Relaxed structures: Ca2HfPt7P3

In Ca2HfPt7P3, one Pt atom in 14 (site 2 of 4) was replaced by Co or Pd. All runs used one cell of 26 atoms, in which the atoms and the lattice relaxed.

Ca2HfPt7P3 (F222), relaxed in r2SCAN:
{"group": "F222", "cell": {"a": 5.726, "b": 5.729, "c": 27.252}, "sites": [["Ca", "8g", 0, 0, 0.168], ["Hf", "4a", 0, 0, 0], ["P", "4c", 0.25, 0.25, 0.25], ["P", "8g", 0, 0, 0.3763], ["Pt", "4b", 0, 0, 0.5], ["Pt", "8g", 0, 0, 0.2922], ["Pt", "8h", 0.25, 0.25, 0.0727], ["Pt", "8h", 0.25, 0.25, 0.5738]]}

Ca2HfPt7P3 (F222), relaxed in PBEsol:
{"group": "F222", "cell": {"a": 5.69, "b": 5.694, "c": 27.117}, "sites": [["Ca", "8g", 0, 0, 0.1679], ["Hf", "4a", 0, 0, 0], ["P", "4c", 0.25, 0.25, 0.25], ["P", "8g", 0, 0, 0.376], ["Pt", "4b", 0, 0, 0.5], ["Pt", "8g", 0, 0, 0.2917], ["Pt", "8h", 0.25, 0.25, 0.0729], ["Pt", "8h", 0.25, 0.25, 0.5738]]}

Ca2HfPt7P3 (F222), relaxed in HSE06:
{"group": "F222", "cell": {"a": 5.726, "b": 5.73, "c": 27.137}, "sites": [["Ca", "8g", 0, 0, 0.1683], ["Hf", "4a", 0, 0, 0], ["P", "4c", 0.25, 0.25, 0.25], ["P", "8g", 0, 0, 0.3766], ["Pt", "4b", 0, 0, 0.5], ["Pt", "8g", 0, 0, 0.2922], ["Pt", "8h", 0.25, 0.25, 0.0727], ["Pt", "8h", 0.25, 0.25, 0.5738]]}

Co substituting for Pt (site 2 of 4) in Ca2HfPt7P3 (F222), 1 in 14, relaxed in r2SCAN:
26
Lattice="4.0107 4.052 0 4.0082 -4.0496 0 -2.0053 -2.026 -13.511" pbc="T T T"
Pt 2.005 -4.052 -11.5
Pt -0.001 -2.025 -11.533
Pt 4.009 -2.025 -11.533
Pt 2.003 0.003 -11.5
P 0 0 -10.124
P 4.009 0.001 -10.13
Ca 2.004 -2.025 -8.964
Ca 2.005 2.026 -8.921
Pt 0 0 -7.834
Pt 4.009 0.001 -7.839
P 0.121 -2.026 -6.663
P 3.887 -2.023 -6.663
Pt 2.005 2.026 -5.684
Co 2.004 -2.025 -5.604
Ca 0 0 -4.555
Ca 4.009 0.001 -4.556
P 2.004 -2.025 -3.511
P 2.005 2.026 -3.384
Pt 4 -2.024 -2.006
Pt 2.005 -0.004 -2.027
Pt 6.014 0.007 -2.027
Pt 4.019 2.026 -2.006
Pt 2.004 -2.025 -0.013
Hf 0 0 -0.017
Hf 4.009 0.001 -0.014
Pt 2.005 2.026 -0.012

Co substituting for Pt (site 2 of 4) in Ca2HfPt7P3 (F222), 1 in 14, relaxed in PBEsol:
26
Lattice="3.9874 4.0243 0 3.9848 -4.0217 0 -1.9937 -2.0121 -13.4433" pbc="T T T"
Pt -0.001 -2.011 -11.47
Pt 3.986 -2.011 -11.47
Pt 1.993 -4.024 -11.442
Pt 1.992 0.003 -11.442
P 0 0 -10.065
P 3.986 0.001 -10.07
Ca 1.992 -2.011 -8.917
Ca 1.994 2.012 -8.882
Pt 0 0 -7.781
Pt 3.986 0.001 -7.785
P 0.125 -2.012 -6.628
P 3.859 -2.009 -6.628
Pt 1.994 2.012 -5.677
Co 1.992 -2.011 -5.581
Ca 0 0 -4.532
Ca 3.986 0.001 -4.534
P 1.992 -2.011 -3.488
P 1.994 2.012 -3.383
Pt 3.978 -2.01 -2.002
Pt 1.993 -0.004 -2.02
Pt 5.979 0.007 -2.02
Pt 3.994 2.012 -2.002
Pt 1.992 -2.011 -0.013
Hf 0 0 -0.017
Hf 3.986 0.001 -0.014
Pt 1.994 2.012 -0.013

Co substituting for Pt (site 2 of 4) in Ca2HfPt7P3 (F222), 1 in 14, relaxed in HSE06:
26
Lattice="4.0104 4.0486 0 4.0078 -4.0459 0 -2.0052 -2.0243 -13.4488" pbc="T T T"
Pt -0.001 -2.023 -11.478
Pt 4.009 -2.023 -11.478
Pt 2.005 -4.049 -11.446
Pt 2.003 0.003 -11.446
P 0 0 -10.081
P 4.009 0.001 -10.087
Ca 2.004 -2.023 -8.915
Ca 2.005 2.024 -8.876
Pt 0 0 -7.789
Pt 4.009 0.001 -7.793
P 0.13 -2.024 -6.623
P 3.878 -2.022 -6.623
Pt 2.005 2.024 -5.679
Co 2.004 -2.023 -5.564
Ca 0 0 -4.543
Ca 4.009 0.001 -4.545
P 2.004 -2.023 -3.483
P 2.005 2.024 -3.374
Pt 4.001 -2.022 -2
Pt 2.004 -0.003 -2.026
Pt 6.014 0.006 -2.026
Pt 4.017 2.025 -2
Pt 2.004 -2.023 -0.013
Hf 0 0 -0.018
Hf 4.009 0.001 -0.015
Pt 2.005 2.024 -0.014

Pd substituting for Pt (site 2 of 4) in Ca2HfPt7P3 (F222), 1 in 14, relaxed in r2SCAN:
26
Lattice="4.0623 4.0469 0 4.0581 -4.0427 0 -2.0312 -2.0234 -13.6151" pbc="T T T"
Pt -0.002 -4.045 -13.612
Pt 0 0 -13.613
Pt 2.027 -4.043 -11.605
Pt -0.002 -2.022 -11.635
Pt 4.06 -2.02 -11.635
Pt 2.031 0.001 -11.605
P 0 0 -10.246
P 4.06 0.002 -10.245
Ca 2.029 -2.021 -9.046
Ca 2.031 2.023 -9.042
Pt 0 0 -7.955
Pt 4.06 0.002 -7.952
P 4.094 -2.021 -6.814
P 4.026 2.025 -6.814
Pd 2.029 -2.021 -5.714
Pt 2.031 2.023 -5.627
Ca 0 0 -4.572
Ca 4.06 0.002 -4.572
P 2.029 -2.021 -3.388
P 2.031 2.023 -3.344
Pt 4.055 -2.021 -1.976
Pt 2.03 -0.004 -2.004
Pt 6.09 0.008 -2.004
Pt 4.066 2.025 -1.976
Hf 0 0 0.001
Hf 4.06 0.002 0.001

Pd substituting for Pt (site 2 of 4) in Ca2HfPt7P3 (F222), 1 in 14, relaxed in PBEsol:
26
Lattice="4.0358 4.0238 0 4.0299 -4.0178 0 -2.0179 -2.0119 -13.5467" pbc="T T T"
Pt -0.003 -4.021 -13.545
Pt -0.002 -2.01 -11.571
Pt 4.032 -2.008 -11.571
Pt 2.013 -4.019 -11.545
Pt 2.017 0.001 -11.545
P 0 0 -10.186
P 4.033 0.003 -10.185
Ca 2.015 -2.009 -9.003
Ca 2.018 2.012 -8.996
Pt 0 0 -7.9
Pt 4.033 0.003 -7.899
P 4.06 -2.008 -6.776
P 4.006 2.014 -6.776
Pd 2.015 -2.009 -5.696
Pt 2.018 2.012 -5.614
Ca 0 0 -4.547
Ca 4.033 0.003 -4.547
P 2.015 -2.009 -3.383
P 2.018 2.012 -3.336
Pt 4.026 -2.008 -1.974
Pt 2.017 -0.004 -1.997
Pt 6.049 0.01 -1.997
Pt 4.039 2.014 -1.974
Hf 0 0 0
Hf 4.033 0.003 0
Pt 2.018 2.012 0.001

Pd substituting for Pt (site 2 of 4) in Ca2HfPt7P3 (F222), 1 in 14, relaxed in HSE06:
26
Lattice="4.0637 4.0476 0 4.0573 -4.0412 0 -2.0318 -2.0238 -13.5628" pbc="T T T"
Pt 0 0 -13.56
Pt 4.061 0.003 -13.559
Pt 2.026 -4.042 -11.559
Pt -0.002 -2.022 -11.59
Pt 4.06 -2.019 -11.59
Pt 2.031 0.001 -11.559
P 0 0 -10.216
P 4.061 0.003 -10.213
Ca 2.029 -2.021 -9
Ca 2.032 2.024 -8.999
Pt 0 0 -7.926
Pt 4.061 0.003 -7.921
P 4.1 -2.02 -6.79
P 4.021 2.027 -6.79
Pd 2.029 -2.021 -5.703
Pt 2.032 2.024 -5.599
Ca 0 0 -4.565
Ca 4.061 0.003 -4.565
P 2.029 -2.021 -3.369
P 2.032 2.024 -3.318
Pt 4.054 -2.019 -1.968
Pt 2.031 -0.004 -1.996
Pt 6.091 0.01 -1.996
Pt 4.067 2.026 -1.968
Hf 0 0 0.001
Hf 4.061 0.003 0.001
